Relaxed structures from a DFT study of the reaction PH3(g) → PH2* + H* (dissociative adsorption; PH2 goes to the Al atom and H to the As atom) at two bonded surface atoms (bare Al and bare As) on clean AlAs(110)

They can include metastable forms and reference structures, such as a clean host or a free molecule. Learned potentials proposed many of the starting structures, and made any amorphous part.

A slab (Al30As30H15P), relaxed in r2SCAN+rVV10 with the first 24 atoms held:
76
Lattice="12.0183 0 0 0 11.331 0 0 0 25" pbc="T T F"
H 0 0.912 6
H 4.006 0.912 6
H 8.012 0.912 6
H 2.003 3.366 6.041
H 6.009 3.366 6.041
H 10.015 3.366 6.041
H 0 6.578 6
H 4.006 6.578 6
H 8.012 6.578 6
H 2.003 9.031 6.041
H 6.009 9.031 6.041
H 10.015 9.031 6.041
Al 0 0 7.29
Al 4.006 0 7.29
Al 8.012 0 7.29
As 2.003 4.249 7.29
As 6.009 4.249 7.29
As 10.015 4.249 7.29
Al 0 5.665 7.29
Al 4.006 5.665 7.29
Al 8.012 5.665 7.29
As 2.003 9.915 7.29
As 6.009 9.915 7.29
As 10.015 9.915 7.29
As -0.001 1.348 9.315
As 8.013 1.348 9.315
As 4.006 1.35 9.314
Al 2.002 2.764 9.269
Al 6.01 2.764 9.27
Al 10.015 2.764 9.268
As 0.001 7.014 9.317
As 4.006 7.007 9.32
As 8.012 7.013 9.317
Al 2.007 8.424 9.265
Al 6.006 8.425 9.266
Al 10.015 8.425 9.266
As 2.002 4.159 11.3
As 6.011 4.16 11.3
As 10.016 4.16 11.299
Al 0.002 5.589 11.292
Al 4.007 5.585 11.3
Al 8.012 5.589 11.293
As 2.004 9.824 11.295
As 6.008 9.823 11.297
As 10.014 9.817 11.3
Al 8.012 11.249 11.285
Al 12.016 11.248 11.284
Al 4.007 11.256 11.286
As 0.002 1.358 13.282
As 4.007 1.378 13.282
As 8.008 1.366 13.281
As 0.005 7.024 13.304
As 4.006 7.006 13.295
As 8.009 7.025 13.303
Al 1.999 2.794 13.378
Al 6.01 2.803 13.384
Al 10.016 2.78 13.37
Al 2.019 8.44 13.361
Al 5.995 8.441 13.366
Al 10.016 8.441 13.375
Al 0 5.159 14.845
Al 8.005 5.164 14.848
Al 12.013 10.849 14.835
Al 4.012 10.866 14.826
Al 8.031 10.857 14.833
Al 3.994 5.33 15.069
As 1.99 3.992 15.505
As 6.009 4.008 15.512
As 10.011 4 15.506
As 2.012 9.693 15.492
As 6.017 9.702 15.492
As 10.019 9.674 15.513
P 3.929 6.633 17.166
H 4.868 7.659 17.397
H 2.735 7.284 17.528
H 4.135 5.816 18.295
